Relaxed structures from a DFT study of NHNH adsorbed on Ir(111)

They can include metastable forms and reference structures, such as a clean host or a free molecule. Learned potentials proposed many of the starting structures, and made any amorphous part.

A slab (H2Ir96N2), relaxed in rev-vdW-DF2 with the first 64 atoms held:
100
Lattice="10.9144 0 0 -5.4572 9.4522 0 0 0 27.5" pbc="T T F"
Ir 1.364 0.788 6
Ir 4.093 0.788 6
Ir 6.822 0.788 6
Ir 9.55 0.788 6
Ir 0 3.151 6
Ir 2.729 3.151 6
Ir 5.457 3.151 6
Ir 8.186 3.151 6
Ir -1.364 5.514 6
Ir 1.364 5.514 6
Ir 4.093 5.514 6
Ir 6.822 5.514 6
Ir -2.729 7.877 6
Ir 0 7.877 6
Ir 2.729 7.877 6
Ir 5.457 7.877 6
Ir 0 0 8.228
Ir 2.729 0 8.228
Ir 5.457 0 8.228
Ir 8.186 0 8.228
Ir -1.364 2.363 8.228
Ir 1.364 2.363 8.228
Ir 4.093 2.363 8.228
Ir 6.822 2.363 8.228
Ir -2.729 4.726 8.228
Ir 0 4.726 8.228
Ir 2.729 4.726 8.228
Ir 5.457 4.726 8.228
Ir -4.093 7.089 8.228
Ir -1.364 7.089 8.228
Ir 1.364 7.089 8.228
Ir 4.093 7.089 8.228
Ir 0 1.575 10.456
Ir 2.729 1.575 10.456
Ir 5.457 1.575 10.456
Ir 8.186 1.575 10.456
Ir -1.364 3.938 10.456
Ir 1.364 3.938 10.456
Ir 4.093 3.938 10.456
Ir 6.822 3.938 10.456
Ir -2.729 6.301 10.456
Ir 0 6.301 10.456
Ir 2.729 6.301 10.456
Ir 5.457 6.301 10.456
Ir -4.093 8.665 10.456
Ir -1.364 8.665 10.456
Ir 1.364 8.665 10.456
Ir 4.093 8.665 10.456
Ir 1.364 0.788 12.684
Ir 4.093 0.788 12.684
Ir 6.822 0.788 12.684
Ir 9.55 0.788 12.684
Ir 0 3.151 12.684
Ir 2.729 3.151 12.684
Ir 5.457 3.151 12.684
Ir 8.186 3.151 12.684
Ir -1.364 5.514 12.684
Ir 1.364 5.514 12.684
Ir 4.093 5.514 12.684
Ir 6.822 5.514 12.684
Ir -2.729 7.877 12.684
Ir 0 7.877 12.684
Ir 2.729 7.877 12.684
Ir 5.457 7.877 12.684
Ir 0.01 0.004 14.891
Ir 2.734 -0.001 14.909
Ir -1.354 2.359 14.892
Ir 1.371 2.384 14.938
Ir 4.093 2.363 14.9
Ir 6.822 2.358 14.896
Ir -2.725 4.728 14.888
Ir 0.002 4.724 14.904
Ir 2.709 4.711 14.921
Ir 5.455 4.724 14.897
Ir -4.083 7.091 14.894
Ir -1.343 7.075 14.938
Ir 1.347 7.068 14.924
Ir 4.09 7.081 14.885
Ir 0.004 9.445 14.9
Ir 2.729 9.444 14.897
Ir -1.417 3.9 17.048
Ir -0.001 1.555 17.077
Ir 2.752 1.554 17.09
Ir 5.47 1.569 17.087
Ir 8.195 1.562 17.081
Ir 4.129 3.931 17.084
Ir 6.828 3.929 17.078
Ir -2.741 6.292 17.079
Ir 2.802 6.327 17.052
Ir 5.473 6.298 17.078
Ir -4.089 8.659 17.082
Ir -1.358 8.674 17.088
Ir 1.384 8.677 17.082
Ir 4.11 8.657 17.078
Ir 1.396 3.918 17.217
Ir 0.002 6.316 17.22
N 0.986 4.528 19.055
N 0.345 5.664 19.056
H 1.143 4.076 19.965
H 0.044 6.035 19.966

A slab (H2Ir96N2), relaxed in rev-vdW-DF2 with the first 64 atoms held:
100
Lattice="10.9144 0 0 -5.4572 9.4522 0 0 0 27.5" pbc="T T F"
Ir 1.364 0.788 6
Ir 4.093 0.788 6
Ir 6.822 0.788 6
Ir 9.55 0.788 6
Ir 0 3.151 6
Ir 2.729 3.151 6
Ir 5.457 3.151 6
Ir 8.186 3.151 6
Ir -1.364 5.514 6
Ir 1.364 5.514 6
Ir 4.093 5.514 6
Ir 6.822 5.514 6
Ir -2.729 7.877 6
Ir 0 7.877 6
Ir 2.729 7.877 6
Ir 5.457 7.877 6
Ir 0 0 8.228
Ir 2.729 0 8.228
Ir 5.457 0 8.228
Ir 8.186 0 8.228
Ir -1.364 2.363 8.228
Ir 1.364 2.363 8.228
Ir 4.093 2.363 8.228
Ir 6.822 2.363 8.228
Ir -2.729 4.726 8.228
Ir 0 4.726 8.228
Ir 2.729 4.726 8.228
Ir 5.457 4.726 8.228
Ir -4.093 7.089 8.228
Ir -1.364 7.089 8.228
Ir 1.364 7.089 8.228
Ir 4.093 7.089 8.228
Ir 0 1.575 10.456
Ir 2.729 1.575 10.456
Ir 5.457 1.575 10.456
Ir 8.186 1.575 10.456
Ir -1.364 3.938 10.456
Ir 1.364 3.938 10.456
Ir 4.093 3.938 10.456
Ir 6.822 3.938 10.456
Ir -2.729 6.301 10.456
Ir 0 6.301 10.456
Ir 2.729 6.301 10.456
Ir 5.457 6.301 10.456
Ir -4.093 8.665 10.456
Ir -1.364 8.665 10.456
Ir 1.364 8.665 10.456
Ir 4.093 8.665 10.456
Ir 1.364 0.788 12.684
Ir 4.093 0.788 12.684
Ir 6.822 0.788 12.684
Ir 9.55 0.788 12.684
Ir 0 3.151 12.684
Ir 2.729 3.151 12.684
Ir 5.457 3.151 12.684
Ir 8.186 3.151 12.684
Ir -1.364 5.514 12.684
Ir 1.364 5.514 12.684
Ir 4.093 5.514 12.684
Ir 6.822 5.514 12.684
Ir -2.729 7.877 12.684
Ir 0 7.877 12.684
Ir 2.729 7.877 12.684
Ir 5.457 7.877 12.684
Ir 0.003 0 14.886
Ir -1.356 2.366 14.907
Ir 1.368 2.366 14.903
Ir 4.096 2.359 14.897
Ir 6.829 2.36 14.898
Ir -2.707 4.718 14.914
Ir 0.003 4.721 14.886
Ir 2.71 4.708 14.922
Ir 5.459 4.719 14.908
Ir -4.085 7.081 14.893
Ir -1.344 7.072 14.924
Ir 1.355 7.072 14.92
Ir 4.087 7.077 14.892
Ir -2.725 9.446 14.905
Ir 0.004 9.446 14.895
Ir 2.73 9.446 14.898
Ir 0.013 1.514 17.065
Ir 2.745 1.561 17.087
Ir 5.47 1.572 17.083
Ir 8.189 1.559 17.085
Ir 4.106 3.928 17.085
Ir 6.837 3.923 17.083
Ir -2.748 6.304 17.077
Ir 2.771 6.298 17.072
Ir 5.466 6.294 17.081
Ir 4.104 8.649 17.077
Ir -4.091 8.65 17.078
Ir -1.37 8.689 17.082
Ir 1.385 8.681 17.078
Ir -1.361 3.904 17.163
Ir 1.376 3.926 17.16
Ir -0.004 6.377 17.169
N 0.05 4.234 18.737
N 0.021 5.591 19.026
H 0.014 3.62 19.561
H -0.74 5.815 19.685

A slab (H2Ir96N2), relaxed in rev-vdW-DF2 with the first 64 atoms held:
100
Lattice="10.9144 0 0 -5.4572 9.4522 0 0 0 27.5" pbc="T T F"
Ir 1.364 0.788 6
Ir 4.093 0.788 6
Ir 6.822 0.788 6
Ir 9.55 0.788 6
Ir 0 3.151 6
Ir 2.729 3.151 6
Ir 5.457 3.151 6
Ir 8.186 3.151 6
Ir -1.364 5.514 6
Ir 1.364 5.514 6
Ir 4.093 5.514 6
Ir 6.822 5.514 6
Ir -2.729 7.877 6
Ir 0 7.877 6
Ir 2.729 7.877 6
Ir 5.457 7.877 6
Ir 0 0 8.228
Ir 2.729 0 8.228
Ir 5.457 0 8.228
Ir 8.186 0 8.228
Ir -1.364 2.363 8.228
Ir 1.364 2.363 8.228
Ir 4.093 2.363 8.228
Ir 6.822 2.363 8.228
Ir -2.729 4.726 8.228
Ir 0 4.726 8.228
Ir 2.729 4.726 8.228
Ir 5.457 4.726 8.228
Ir -4.093 7.089 8.228
Ir -1.364 7.089 8.228
Ir 1.364 7.089 8.228
Ir 4.093 7.089 8.228
Ir 0 1.575 10.456
Ir 2.729 1.575 10.456
Ir 5.457 1.575 10.456
Ir 8.186 1.575 10.456
Ir -1.364 3.938 10.456
Ir 1.364 3.938 10.456
Ir 4.093 3.938 10.456
Ir 6.822 3.938 10.456
Ir -2.729 6.301 10.456
Ir 0 6.301 10.456
Ir 2.729 6.301 10.456
Ir 5.457 6.301 10.456
Ir -4.093 8.665 10.456
Ir -1.364 8.665 10.456
Ir 1.364 8.665 10.456
Ir 4.093 8.665 10.456
Ir 1.364 0.788 12.684
Ir 4.093 0.788 12.684
Ir 6.822 0.788 12.684
Ir 9.55 0.788 12.684
Ir 0 3.151 12.684
Ir 2.729 3.151 12.684
Ir 5.457 3.151 12.684
Ir 8.186 3.151 12.684
Ir -1.364 5.514 12.684
Ir 1.364 5.514 12.684
Ir 4.093 5.514 12.684
Ir 6.822 5.514 12.684
Ir -2.729 7.877 12.684
Ir 0 7.877 12.684
Ir 2.729 7.877 12.684
Ir 5.457 7.877 12.684
Ir -1.352 2.364 14.882
Ir 1.374 2.363 14.905
Ir 4.104 2.359 14.896
Ir 6.828 2.359 14.896
Ir -2.717 4.727 14.91
Ir 2.732 4.724 14.898
Ir 5.466 4.719 14.896
Ir 0.011 4.751 14.924
Ir -4.069 7.072 14.928
Ir -1.364 7.089 14.881
Ir 1.348 7.067 14.924
Ir 4.098 7.081 14.905
Ir -5.435 9.439 14.888
Ir -2.701 9.44 14.928
Ir 0.005 9.442 14.91
Ir 2.734 9.441 14.882
Ir 0.013 1.557 17.077
Ir 2.745 1.581 17.082
Ir 5.484 1.589 17.083
Ir 8.208 1.563 17.077
Ir -1.349 3.856 17.058
Ir 1.395 3.917 17.089
Ir 4.108 3.93 17.09
Ir 6.823 3.909 17.083
Ir -2.767 6.286 17.147
Ir 2.763 6.285 17.09
Ir 5.461 6.285 17.082
Ir -4.105 8.671 17.081
Ir -1.37 8.706 17.146
Ir 1.443 8.693 17.058
Ir 4.116 8.663 17.077
Ir 0.047 6.274 17.248
N -1.511 6.373 18.752
N -0.818 7.575 18.753
H -1.395 5.79 19.591
H -0.256 7.767 19.593

A slab (H2Ir96N2), relaxed in rev-vdW-DF2 with the first 64 atoms held:
100
Lattice="10.9144 0 0 -5.4572 9.4522 0 0 0 27.5" pbc="T T F"
Ir 1.364 0.788 6
Ir 4.093 0.788 6
Ir 6.822 0.788 6
Ir 9.55 0.788 6
Ir 0 3.151 6
Ir 2.729 3.151 6
Ir 5.457 3.151 6
Ir 8.186 3.151 6
Ir -1.364 5.514 6
Ir 1.364 5.514 6
Ir 4.093 5.514 6
Ir 6.822 5.514 6
Ir -2.729 7.877 6
Ir 0 7.877 6
Ir 2.729 7.877 6
Ir 5.457 7.877 6
Ir 0 0 8.228
Ir 2.729 0 8.228
Ir 5.457 0 8.228
Ir 8.186 0 8.228
Ir -1.364 2.363 8.228
Ir 1.364 2.363 8.228
Ir 4.093 2.363 8.228
Ir 6.822 2.363 8.228
Ir -2.729 4.726 8.228
Ir 0 4.726 8.228
Ir 2.729 4.726 8.228
Ir 5.457 4.726 8.228
Ir -4.093 7.089 8.228
Ir -1.364 7.089 8.228
Ir 1.364 7.089 8.228
Ir 4.093 7.089 8.228
Ir 0 1.575 10.456
Ir 2.729 1.575 10.456
Ir 5.457 1.575 10.456
Ir 8.186 1.575 10.456
Ir -1.364 3.938 10.456
Ir 1.364 3.938 10.456
Ir 4.093 3.938 10.456
Ir 6.822 3.938 10.456
Ir -2.729 6.301 10.456
Ir 0 6.301 10.456
Ir 2.729 6.301 10.456
Ir 5.457 6.301 10.456
Ir -4.093 8.665 10.456
Ir -1.364 8.665 10.456
Ir 1.364 8.665 10.456
Ir 4.093 8.665 10.456
Ir 1.364 0.788 12.684
Ir 4.093 0.788 12.684
Ir 6.822 0.788 12.684
Ir 9.55 0.788 12.684
Ir 0 3.151 12.684
Ir 2.729 3.151 12.684
Ir 5.457 3.151 12.684
Ir 8.186 3.151 12.684
Ir -1.364 5.514 12.684
Ir 1.364 5.514 12.684
Ir 4.093 5.514 12.684
Ir 6.822 5.514 12.684
Ir -2.729 7.877 12.684
Ir 0 7.877 12.684
Ir 2.729 7.877 12.684
Ir 5.457 7.877 12.684
Ir -1.359 2.361 14.9
Ir 1.37 2.361 14.899
Ir 4.101 2.363 14.897
Ir 6.824 2.366 14.901
Ir 0.004 4.724 14.899
Ir 2.74 4.727 14.9
Ir 5.462 4.739 14.923
Ir 8.184 4.727 14.899
Ir -1.364 7.088 14.899
Ir 1.372 7.088 14.901
Ir 4.107 7.08 14.92
Ir 6.811 7.079 14.925
Ir -5.452 9.443 14.899
Ir -2.724 9.447 14.897
Ir 2.735 9.446 14.9
Ir 0.004 9.45 14.899
Ir 0.014 1.571 17.081
Ir 2.744 1.568 17.086
Ir 5.47 1.567 17.081
Ir 8.2 1.568 17.081
Ir -1.35 3.931 17.083
Ir 1.376 3.929 17.081
Ir 4.091 3.918 17.077
Ir 6.848 3.911 17.081
Ir -2.688 6.292 17.077
Ir 0.016 6.294 17.082
Ir 2.72 6.289 17.08
Ir -4.074 8.677 17.079
Ir -1.35 8.658 17.082
Ir 1.375 8.66 17.082
Ir 4.098 8.681 17.076
Ir 5.474 6.296 17.251
N 5.467 6.296 19.236
H -4.238 7.662 19.618
H 4.841 5.591 19.661
N 6.065 6.969 20.107
